Relaxed structures from a DFT study of CH3OH adsorbed on Ir(211)

They can include metastable forms and reference structures, such as a clean host or a free molecule. Learned potentials proposed many of the starting structures, and made any amorphous part.

A slab (CH4Ir72O), relaxed in rev-vdW-DF2 with the first 36 atoms held:
78
Lattice="10.5678 0 0 -2.1136 10.3543 0 0 0 25" pbc="T T F"
Ir 9.511 0.863 6
Ir 7.397 2.589 6
Ir 5.284 4.314 6
Ir 3.17 6.04 6
Ir 1.057 7.766 6
Ir -1.057 9.492 6
Ir 3.523 0 6.788
Ir 1.409 1.726 6.788
Ir -0.705 3.451 6.788
Ir 7.75 5.177 6.788
Ir 5.636 6.903 6.788
Ir 3.523 8.629 6.788
Ir 5.988 0.863 7.575
Ir 3.875 2.589 7.575
Ir 1.761 4.314 7.575
Ir -0.352 6.04 7.575
Ir 8.102 7.766 7.575
Ir 5.988 9.492 7.575
Ir 0 0 8.363
Ir 8.454 1.726 8.363
Ir 6.341 3.451 8.363
Ir 4.227 5.177 8.363
Ir 2.114 6.903 8.363
Ir 0 8.629 8.363
Ir 2.466 0.863 9.151
Ir 0.352 2.589 9.151
Ir 8.806 4.314 9.151
Ir 6.693 6.04 9.151
Ir 4.579 7.766 9.151
Ir 2.466 9.492 9.151
Ir 7.045 0 9.938
Ir 4.932 1.726 9.938
Ir 2.818 3.451 9.938
Ir 0.705 5.177 9.938
Ir -1.409 6.903 9.938
Ir 7.045 8.629 9.938
Ir 9.498 0.846 10.718
Ir 7.384 2.571 10.72
Ir 5.269 4.297 10.719
Ir 3.155 6.022 10.718
Ir 1.041 7.744 10.721
Ir -1.075 9.472 10.721
Ir 1.388 1.7 11.453
Ir 9.844 3.428 11.452
Ir 7.727 5.15 11.458
Ir 5.616 6.879 11.452
Ir 3.502 8.603 11.454
Ir 1.386 10.326 11.456
Ir 5.996 9.499 12.246
Ir 5.991 0.871 12.252
Ir 3.882 2.594 12.252
Ir 1.763 4.325 12.252
Ir -0.364 6.056 12.284
Ir 8.117 7.759 12.277
Ir 0.005 8.635 13.139
Ir 8.453 1.725 13.15
Ir 6.339 3.45 13.153
Ir 4.229 5.177 13.15
Ir 2.11 6.903 13.151
Ir -2.113 10.351 13.154
Ir 2.457 0.853 13.776
Ir 0.34 2.565 13.774
Ir 8.799 4.289 13.775
Ir 6.673 6.029 13.777
Ir 4.56 7.75 13.774
Ir 2.458 9.481 13.777
Ir 4.87 1.651 14.501
Ir 2.757 3.379 14.498
Ir 0.665 5.079 14.496
Ir 9.115 6.851 14.532
Ir 6.957 8.568 14.493
Ir 4.874 10.279 14.497
O 9.064 6.922 16.739
H 8.573 7.751 16.908
H 7.361 5.723 17.075
H 8.964 4.924 17.184
C 8.396 5.827 17.43
H 8.431 6.024 18.51

A slab (CH4Ir72O), relaxed in rev-vdW-DF2 with the first 36 atoms held:
78
Lattice="10.5678 0 0 -2.1136 10.3543 0 0 0 25" pbc="T T F"
Ir 9.511 0.863 6
Ir 7.397 2.589 6
Ir 5.284 4.314 6
Ir 3.17 6.04 6
Ir 1.057 7.766 6
Ir -1.057 9.492 6
Ir 3.523 0 6.788
Ir 1.409 1.726 6.788
Ir -0.705 3.451 6.788
Ir 7.75 5.177 6.788
Ir 5.636 6.903 6.788
Ir 3.523 8.629 6.788
Ir 5.988 0.863 7.575
Ir 3.875 2.589 7.575
Ir 1.761 4.314 7.575
Ir -0.352 6.04 7.575
Ir 8.102 7.766 7.575
Ir 5.988 9.492 7.575
Ir 0 0 8.363
Ir 8.454 1.726 8.363
Ir 6.341 3.451 8.363
Ir 4.227 5.177 8.363
Ir 2.114 6.903 8.363
Ir 0 8.629 8.363
Ir 2.466 0.863 9.151
Ir 0.352 2.589 9.151
Ir 8.806 4.314 9.151
Ir 6.693 6.04 9.151
Ir 4.579 7.766 9.151
Ir 2.466 9.492 9.151
Ir 7.045 0 9.938
Ir 4.932 1.726 9.938
Ir 2.818 3.451 9.938
Ir 0.705 5.177 9.938
Ir -1.409 6.903 9.938
Ir 7.045 8.629 9.938
Ir 9.494 0.846 10.717
Ir 7.383 2.57 10.72
Ir 5.269 4.297 10.721
Ir 3.157 6.021 10.718
Ir 1.044 7.742 10.715
Ir -1.078 9.473 10.715
Ir 1.387 1.701 11.455
Ir 9.843 3.427 11.457
Ir 7.727 5.149 11.453
Ir 5.616 6.879 11.457
Ir 3.503 8.602 11.456
Ir 1.385 10.323 11.458
Ir 5.992 0.872 12.254
Ir 3.884 2.592 12.252
Ir 1.765 4.321 12.252
Ir -0.352 6.049 12.261
Ir 8.117 7.76 12.27
Ir 5.995 9.498 12.253
Ir 8.453 1.73 13.148
Ir 4.231 5.176 13.147
Ir 0.002 8.632 13.101
Ir 10.566 0 13.152
Ir 6.34 3.451 13.153
Ir 2.113 6.901 13.163
Ir 2.459 0.852 13.779
Ir 0.34 2.563 13.775
Ir 8.796 4.316 13.78
Ir 6.695 6.029 13.778
Ir 4.558 7.749 13.775
Ir 2.455 9.481 13.784
Ir 4.871 1.652 14.503
Ir 2.756 3.377 14.496
Ir 0.661 5.08 14.49
Ir 6.961 8.564 14.495
Ir 4.873 10.277 14.498
Ir 9.11 6.863 14.554
H 0.407 8.014 15.909
O -0.448 7.738 16.315
H -1.161 9.724 16.311
C -1.026 8.883 17.007
H 8.573 8.55 17.395
H -0.356 9.159 17.833

A slab (CH4Ir72O), relaxed in rev-vdW-DF2 with the first 36 atoms held:
78
Lattice="10.5678 0 0 -2.1136 10.3543 0 0 0 25" pbc="T T F"
Ir 9.511 0.863 6
Ir 7.397 2.589 6
Ir 5.284 4.314 6
Ir 3.17 6.04 6
Ir 1.057 7.766 6
Ir -1.057 9.492 6
Ir 3.523 0 6.788
Ir 1.409 1.726 6.788
Ir -0.705 3.451 6.788
Ir 7.75 5.177 6.788
Ir 5.636 6.903 6.788
Ir 3.523 8.629 6.788
Ir 5.988 0.863 7.575
Ir 3.875 2.589 7.575
Ir 1.761 4.314 7.575
Ir -0.352 6.04 7.575
Ir 8.102 7.766 7.575
Ir 5.988 9.492 7.575
Ir 0 0 8.363
Ir 8.454 1.726 8.363
Ir 6.341 3.451 8.363
Ir 4.227 5.177 8.363
Ir 2.114 6.903 8.363
Ir 0 8.629 8.363
Ir 2.466 0.863 9.151
Ir 0.352 2.589 9.151
Ir 8.806 4.314 9.151
Ir 6.693 6.04 9.151
Ir 4.579 7.766 9.151
Ir 2.466 9.492 9.151
Ir 7.045 0 9.938
Ir 4.932 1.726 9.938
Ir 2.818 3.451 9.938
Ir 0.705 5.177 9.938
Ir -1.409 6.903 9.938
Ir 7.045 8.629 9.938
Ir 9.494 0.846 10.717
Ir 7.383 2.571 10.72
Ir 5.269 4.297 10.721
Ir 3.158 6.021 10.718
Ir 1.044 7.743 10.715
Ir -1.079 9.473 10.714
Ir 1.387 1.701 11.455
Ir 9.843 3.427 11.457
Ir 7.727 5.149 11.453
Ir 5.616 6.879 11.457
Ir 3.503 8.602 11.456
Ir 1.385 10.322 11.458
Ir 5.992 0.872 12.254
Ir 3.884 2.592 12.253
Ir 1.765 4.321 12.252
Ir -0.352 6.049 12.26
Ir 8.117 7.761 12.27
Ir 5.995 9.498 12.253
Ir 8.452 1.73 13.147
Ir 4.231 5.176 13.147
Ir 0.002 8.633 13.1
Ir 10.566 0.001 13.152
Ir 6.34 3.451 13.152
Ir 2.113 6.901 13.162
Ir 2.459 0.852 13.78
Ir 0.34 2.563 13.775
Ir 8.796 4.316 13.781
Ir 6.696 6.029 13.778
Ir 4.558 7.75 13.775
Ir 2.456 9.481 13.784
Ir 4.871 1.653 14.502
Ir 2.756 3.377 14.496
Ir 0.661 5.08 14.49
Ir 6.961 8.565 14.496
Ir 4.873 10.277 14.498
Ir 9.111 6.862 14.554
H 0.399 8.052 15.884
O -0.443 7.755 16.305
H -1.208 9.72 16.319
C -1.033 8.884 17.012
H 8.587 8.525 17.424
H -0.349 9.179 17.82

A slab (CH4Ir72O), relaxed in rev-vdW-DF2 with the first 36 atoms held:
78
Lattice="10.5678 0 0 -2.1136 10.3543 0 0 0 25" pbc="T T F"
Ir 9.511 0.863 6
Ir 7.397 2.589 6
Ir 5.284 4.314 6
Ir 3.17 6.04 6
Ir 1.057 7.766 6
Ir -1.057 9.492 6
Ir 3.523 0 6.788
Ir 1.409 1.726 6.788
Ir -0.705 3.451 6.788
Ir 7.75 5.177 6.788
Ir 5.636 6.903 6.788
Ir 3.523 8.629 6.788
Ir 5.988 0.863 7.575
Ir 3.875 2.589 7.575
Ir 1.761 4.314 7.575
Ir -0.352 6.04 7.575
Ir 8.102 7.766 7.575
Ir 5.988 9.492 7.575
Ir 0 0 8.363
Ir 8.454 1.726 8.363
Ir 6.341 3.451 8.363
Ir 4.227 5.177 8.363
Ir 2.114 6.903 8.363
Ir 0 8.629 8.363
Ir 2.466 0.863 9.151
Ir 0.352 2.589 9.151
Ir 8.806 4.314 9.151
Ir 6.693 6.04 9.151
Ir 4.579 7.766 9.151
Ir 2.466 9.492 9.151
Ir 7.045 0 9.938
Ir 4.932 1.726 9.938
Ir 2.818 3.451 9.938
Ir 0.705 5.177 9.938
Ir -1.409 6.903 9.938
Ir 7.045 8.629 9.938
Ir 9.498 0.844 10.718
Ir 7.385 2.565 10.715
Ir 5.263 4.296 10.715
Ir 3.154 6.023 10.717
Ir 1.043 7.747 10.72
Ir -1.072 9.474 10.721
Ir 1.389 1.702 11.457
Ir 9.843 3.425 11.456
Ir 7.725 5.145 11.458
Ir 5.614 6.878 11.455
Ir 3.502 8.604 11.457
Ir 1.386 10.326 11.453
Ir 5.988 0.872 12.261
Ir 3.89 2.583 12.27
Ir 1.768 4.32 12.253
Ir -0.349 6.049 12.254
Ir 8.111 7.77 12.252
Ir 5.992 9.498 12.252
Ir 0.004 -0.001 13.147
Ir 6.342 3.455 13.102
Ir 2.112 6.907 13.148
Ir 8.454 1.724 13.162
Ir 4.225 5.177 13.152
Ir -0.001 8.628 13.153
Ir 2.468 0.852 13.778
Ir 0.331 2.572 13.775
Ir 8.796 4.304 13.784
Ir 6.686 6.029 13.779
Ir 4.567 7.74 13.775
Ir 2.455 9.493 13.78
Ir 2.733 3.387 14.495
Ir 0.646 5.1 14.498
Ir 9.098 6.83 14.503
Ir 6.983 8.554 14.496
Ir 4.888 10.257 14.49
Ir 4.883 1.685 14.554
H 6.747 2.833 15.911
O 5.892 2.556 16.317
H 5.173 4.54 16.317
C 5.314 3.699 17.012
H 4.348 3.364 17.404
H 5.987 3.977 17.835

A slab (CH4Ir72O), relaxed in rev-vdW-DF2 with the first 36 atoms held:
78
Lattice="10.5678 0 0 -2.1136 10.3543 0 0 0 25" pbc="T T F"
Ir 9.511 0.863 6
Ir 7.397 2.589 6
Ir 5.284 4.314 6
Ir 3.17 6.04 6
Ir 1.057 7.766 6
Ir -1.057 9.492 6
Ir 3.523 0 6.788
Ir 1.409 1.726 6.788
Ir -0.705 3.451 6.788
Ir 7.75 5.177 6.788
Ir 5.636 6.903 6.788
Ir 3.523 8.629 6.788
Ir 5.988 0.863 7.575
Ir 3.875 2.589 7.575
Ir 1.761 4.314 7.575
Ir -0.352 6.04 7.575
Ir 8.102 7.766 7.575
Ir 5.988 9.492 7.575
Ir 0 0 8.363
Ir 8.454 1.726 8.363
Ir 6.341 3.451 8.363
Ir 4.227 5.177 8.363
Ir 2.114 6.903 8.363
Ir 0 8.629 8.363
Ir 2.466 0.863 9.151
Ir 0.352 2.589 9.151
Ir 8.806 4.314 9.151
Ir 6.693 6.04 9.151
Ir 4.579 7.766 9.151
Ir 2.466 9.492 9.151
Ir 7.045 0 9.938
Ir 4.932 1.726 9.938
Ir 2.818 3.451 9.938
Ir 0.705 5.177 9.938
Ir -1.409 6.903 9.938
Ir 7.045 8.629 9.938
Ir 9.496 0.846 10.721
Ir 7.385 2.57 10.718
Ir 5.271 4.291 10.715
Ir 3.149 6.022 10.715
Ir 1.04 7.749 10.717
Ir -1.071 9.473 10.72
Ir 1.387 1.698 11.453
Ir 9.843 3.427 11.457
Ir 7.73 5.151 11.456
Ir 5.612 6.871 11.458
Ir 3.501 8.604 11.455
Ir 1.388 10.33 11.457
Ir 5.992 0.87 12.252
Ir 3.875 2.598 12.26
Ir 1.776 4.309 12.27
Ir -0.346 6.046 12.253
Ir 8.105 7.775 12.254
Ir 5.998 9.496 12.252
Ir 8.458 1.725 13.147
Ir 4.229 5.181 13.099
Ir -0.002 8.633 13.147
Ir 10.567 -0.001 13.153
Ir 6.34 3.45 13.162
Ir 2.112 6.903 13.152
Ir 2.456 0.866 13.78
Ir 0.355 2.578 13.778
Ir 8.785 4.298 13.775
Ir 6.683 6.03 13.784
Ir 4.572 7.756 13.779
Ir 2.453 9.466 13.775
Ir 4.888 1.628 14.49
Ir 0.62 5.113 14.496
Ir 9.1 6.826 14.498
Ir 6.984 8.556 14.503
Ir 4.869 10.28 14.496
Ir 2.769 3.411 14.554
H 4.649 4.583 15.868
O 3.803 4.306 16.294
H 3.057 6.28 16.277
C 3.232 5.454 16.984
H 2.284 5.114 17.414
H 3.928 5.758 17.779
